Relaxed structures: P4/mmm Ba2Nb5O9(001) on Fm-3m Cu(110)

3 cells of Ba2Nb5O9(001) on 6 of Cu(110), with [100] along [1-1-2]; the film is strained by +4.9% and −1.1% in the plane and −1.0% along its normal. The learned potential PET-MAD placed the film on the substrate, for up to three pairs of terminations. DFT then relaxed up to 6 Å on each side of the interface, with the rest of the substrate held and the rest of the film rigid, and the same atoms of each slab alone.

The interface (6 Ba, 60 Cu, 15 Nb and 27 O atoms), relaxed in r2SCAN+rVV10:
108
Lattice="2.5239 3.5694 0 -10.0957 7.1388 0 0 0 38.4" pbc="T T F"
Cu -1.258 1.783 7.57
Cu -6.306 5.352 7.57
Cu -3.782 5.352 7.57
Cu -1.258 5.352 7.57
Cu -8.83 8.921 7.57
Cu -6.306 8.921 7.57
Cu -5.044 3.568 8.705
Cu -2.52 3.568 8.705
Cu 0.004 3.568 8.705
Cu -10.092 7.137 8.705
Cu -7.568 7.137 8.705
Cu -5.044 7.137 8.705
Cu -1.257 1.785 10.002
Cu -6.305 5.354 10.002
Cu -3.781 5.354 10.002
Cu -1.257 5.354 10.002
Cu -8.829 8.924 10.002
Cu -6.305 8.924 10.002
Cu 0.001 0 11.237
Cu -5.046 3.569 11.237
Cu -2.523 3.569 11.237
Cu 0.001 3.569 11.237
Cu -7.57 7.139 11.237
Cu -5.046 7.139 11.237
Cu -1.262 1.785 12.476
Cu 1.262 1.785 12.476
Cu -6.31 5.354 12.476
Cu -3.786 5.354 12.476
Cu -1.262 5.354 12.476
Cu -6.31 8.924 12.476
Cu -2.535 3.542 13.748
Cu -0.014 3.547 13.745
Cu 2.522 3.57 13.745
Cu -2.525 7.139 13.675
Cu -7.561 7.162 13.745
Cu -5.04 7.167 13.748
Cu -3.789 5.354 14.946
Cu -1.292 1.737 15.009
Cu 1.259 1.785 14.981
Cu -1.279 5.298 14.987
Cu -6.299 5.411 14.988
Cu -6.286 8.972 15.009
Cu -2.528 7.138 16.062
Cu -2.57 3.49 16.269
Cu -0.053 3.483 16.27
Cu 2.519 3.57 16.267
Cu -7.527 7.226 16.271
Cu -5.011 7.219 16.27
Cu 1.256 1.785 17.498
Cu -1.321 5.22 17.518
Cu -3.792 5.354 17.451
Cu -6.263 5.49 17.519
Cu -1.376 1.647 17.622
Cu -6.208 9.063 17.623
Cu -2.531 7.139 18.365
Cu -2.675 3.472 18.749
Cu 2.517 3.57 18.747
Cu -4.91 7.237 18.749
Cu -0.147 3.371 18.766
Cu -7.438 7.34 18.766
Nb -1.612 1.361 20.742
Nb -5.976 9.351 20.744
O -3.323 2.459 20.805
O -0.388 3.054 20.775
O 2.515 3.574 20.765
Nb -2.531 7.141 20.849
O -7.198 7.659 20.776
O -4.264 8.256 20.805
O -3.795 5.357 20.872
O 1.253 1.787 22.846
Nb -0.416 2.989 22.841
Nb 2.52 3.569 22.815
Nb -7.17 7.726 22.842
Nb -3.345 2.395 22.869
O -2.088 4.187 22.898
Nb -3.791 5.359 22.866
O -5.5 6.527 22.898
Nb -4.241 8.318 22.869
Nb -1.677 1.2 24.817
Nb -2.532 7.141 24.832
Nb -5.912 9.512 24.817
O 2.516 3.573 24.944
O -3.361 2.388 24.984
O -0.412 2.977 24.959
O -3.794 5.356 25.002
O -7.176 7.736 24.959
O -4.226 8.327 24.983
Ba 1.258 1.792 26.809
Ba -2.107 4.172 26.809
Ba -5.472 6.551 26.809
O 0.828 4.757 26.962
O -2.537 7.136 26.962
O -5.902 9.516 26.962
O -0.004 0.008 28.928
Nb -1.687 1.198 28.927
O -3.37 2.387 28.928
O -0.43 2.973 28.945
Nb -5.052 3.577 28.927
O -6.735 4.767 28.928
O -3.796 5.353 28.945
Nb -8.417 5.957 28.927
O -7.161 7.732 28.945
Ba 1.264 1.795 30.703
Ba -2.102 4.175 30.703
Ba -5.467 6.554 30.703
O 0.822 4.75 30.878
O -2.544 7.13 30.878
O -5.909 9.51 30.878

The strained slab of P4/mmm Ba2Nb5O9(001) alone (6 Ba, 15 Nb and 27 O atoms), relaxed in r2SCAN+rVV10:
48
Lattice="2.5239 3.5694 0 -10.0957 7.1388 0 0 0 24" pbc="T T F"
O -0.445 2.963 6.999
O 2.503 3.564 6.968
O -3.811 5.341 6.999
O -0.862 5.943 6.968
O -7.176 7.721 6.999
O -4.227 8.323 6.968
Nb -1.69 1.203 7.093
Nb -5.053 3.585 7.093
Nb -8.419 5.965 7.093
Nb -0.445 2.962 9.013
Nb 2.506 3.568 9.02
Nb -3.81 5.341 9.013
Nb -0.861 5.949 9.02
Nb -7.176 7.721 9.013
Nb -4.226 8.329 9.02
O 1.244 1.782 9.087
O -2.121 4.161 9.087
O -5.486 6.541 9.087
Nb 0.824 4.756 11.015
Nb -2.541 7.136 11.015
Nb -5.907 9.515 11.016
O -0.439 2.971 11.159
O 2.504 3.564 11.151
O -3.804 5.351 11.16
O -0.861 5.943 11.151
O -7.169 7.73 11.16
O -4.226 8.322 11.151
Ba 1.25 1.787 12.986
Ba -2.115 4.167 12.986
Ba -5.481 6.546 12.986
O 0.819 4.752 13.138
O -2.546 7.131 13.138
O -5.911 9.511 13.138
O -0.439 2.968 15.122
O 2.511 3.572 15.105
Nb 0.828 4.762 15.104
O -3.804 5.348 15.122
O -0.854 5.952 15.105
Nb -2.537 7.141 15.104
O -7.169 7.728 15.122
O -4.22 8.331 15.105
Nb -5.902 9.521 15.104
Ba 1.255 1.79 16.88
Ba -2.11 4.17 16.88
Ba -5.476 6.549 16.88
O 0.813 4.745 17.055
O -2.552 7.125 17.055
O -5.918 9.505 17.055

The interface (6 Ba, 60 Cu, 15 Nb and 27 O atoms), relaxed in r2SCAN+rVV10:
108
Lattice="2.5239 3.5694 0 -10.0957 7.1388 0 0 0 38.4" pbc="T T F"
Cu -1.258 1.783 7.356
Cu -6.306 5.352 7.356
Cu -3.782 5.352 7.356
Cu -1.258 5.352 7.356
Cu -8.83 8.921 7.356
Cu -6.306 8.921 7.356
Cu -5.044 3.568 8.491
Cu -2.52 3.568 8.491
Cu 0.004 3.568 8.491
Cu -10.092 7.137 8.491
Cu -7.568 7.137 8.491
Cu -5.044 7.137 8.491
Cu -1.257 1.785 9.789
Cu -6.305 5.354 9.789
Cu -3.781 5.354 9.789
Cu -1.257 5.354 9.789
Cu -8.829 8.924 9.789
Cu -6.305 8.924 9.789
Cu 0.001 0 11.024
Cu -5.046 3.569 11.024
Cu -2.523 3.569 11.024
Cu 0.001 3.569 11.024
Cu -7.57 7.139 11.024
Cu -5.046 7.139 11.024
Cu -1.262 1.785 12.262
Cu 1.262 1.785 12.262
Cu -6.31 5.354 12.262
Cu -3.786 5.354 12.262
Cu -1.262 5.354 12.262
Cu -6.31 8.924 12.262
Cu 0 0.001 13.503
Cu -5.048 3.57 13.509
Cu -2.524 3.568 13.511
Cu -0.001 3.571 13.524
Cu -7.571 7.138 13.525
Cu -5.049 7.141 13.512
Cu -1.265 1.786 14.787
Cu 1.262 1.786 14.775
Cu -6.313 5.357 14.788
Cu -3.787 5.356 14.773
Cu -1.261 5.353 14.787
Cu -6.308 8.924 14.788
Cu 0 0.002 15.964
Cu -5.049 3.571 15.992
Cu -2.524 3.572 15.993
Cu -0.004 3.565 16.034
Cu -7.57 7.146 16.037
Cu -5.05 7.139 15.994
Cu 1.262 1.787 17.324
Cu -3.789 5.354 17.308
Cu -1.281 1.783 17.356
Cu -6.326 5.358 17.36
Cu -1.247 5.353 17.359
Cu -6.292 8.929 17.359
Cu -0.001 0.004 18.364
Cu -2.528 3.602 18.428
Cu -5.044 7.108 18.433
Cu -2.528 7.135 18.428
Cu -0.004 3.535 18.523
Cu -7.568 7.178 18.527
Ba -6.595 4.94 21.223
Ba -0.935 5.822 21.245
Ba -7.594 10.672 21.35
O -0.302 3.09 21.459
O -3.868 5.089 21.473
O -7.324 7.541 21.454
O -1.629 1.262 23.327
Nb -0.5 2.869 23.312
Nb -3.745 5.396 23.31
O -5.473 6.51 23.318
O -2.614 6.993 23.329
Nb -7.108 7.778 23.308
O -5.974 9.376 23.326
O -2.099 4.135 23.376
O -8.839 8.893 23.366
O -0.382 2.989 25.299
O -3.862 5.231 25.295
O -7.208 7.606 25.287
Ba -0.862 5.898 25.381
Ba -4.206 8.303 25.376
Ba -7.593 10.66 25.387
O -2.129 4.1 27.257
O 0.818 4.694 27.273
O -5.494 6.48 27.257
O -2.548 7.074 27.273
O -8.86 8.86 27.257
O -5.913 9.453 27.273
Nb -0.443 2.913 27.396
Nb -3.808 5.292 27.396
Nb -7.173 7.672 27.396
O -0.867 5.885 29.328
O -4.232 8.264 29.328
O -7.597 10.644 29.328
Nb -2.123 4.098 29.406
Nb 0.811 4.691 29.424
Nb -5.489 6.478 29.406
Nb -2.554 7.07 29.424
Nb -8.854 8.858 29.406
Nb -5.919 9.45 29.424
Nb -0.436 2.925 31.337
Nb -3.801 5.304 31.337
Nb -7.167 7.684 31.337
O 0.811 4.687 31.443
O -2.554 7.067 31.443
O -5.919 9.446 31.443
O -2.13 4.098 31.471
O -5.495 6.478 31.471
O -8.86 8.857 31.471

The strained slab of P4/mmm Ba2Nb5O9(001) alone (6 Ba, 15 Nb and 27 O atoms), relaxed in r2SCAN+rVV10:
48
Lattice="2.5239 3.5694 0 -10.0957 7.1388 0 0 0 24" pbc="T T F"
O -0.47 2.896 6.965
O -3.831 5.282 6.964
O -7.2 7.655 6.964
Ba -0.842 5.941 7.11
Ba -4.207 8.32 7.109
Ba -7.571 10.702 7.109
Nb -0.426 2.958 8.896
O -2.114 4.141 8.888
O 0.809 4.706 8.881
Nb -3.793 5.336 8.896
O -5.48 6.521 8.887
O -2.553 7.09 8.881
Nb -7.157 7.717 8.896
O -8.844 8.9 8.887
O -5.921 9.465 8.88
O -0.451 2.924 10.858
O -3.814 5.306 10.859
O -7.181 7.683 10.858
Ba -0.862 5.911 11.041
Ba -4.227 8.291 11.041
Ba -7.592 10.67 11.041
O -2.131 4.118 12.845
O -5.496 6.497 12.845
O -8.862 8.877 12.845
O 0.816 4.711 12.861
O -2.55 7.091 12.861
O -5.915 9.471 12.861
Nb -0.445 2.93 12.984
Nb -3.81 5.309 12.984
Nb -7.175 7.689 12.984
O -0.869 5.902 14.916
O -4.234 8.281 14.916
O -7.599 10.661 14.916
Nb -2.125 4.116 14.993
Nb 0.81 4.708 15.011
Nb -5.49 6.495 14.993
Nb -2.556 7.087 15.011
Nb -8.856 8.875 14.993
Nb -5.921 9.467 15.011
Nb -0.438 2.942 16.925
Nb -3.803 5.321 16.925
Nb -7.169 7.701 16.925
O 0.809 4.705 17.03
O -2.556 7.084 17.03
O -5.921 9.464 17.03
O -2.132 4.115 17.059
O -5.497 6.495 17.059
O -8.862 8.875 17.059
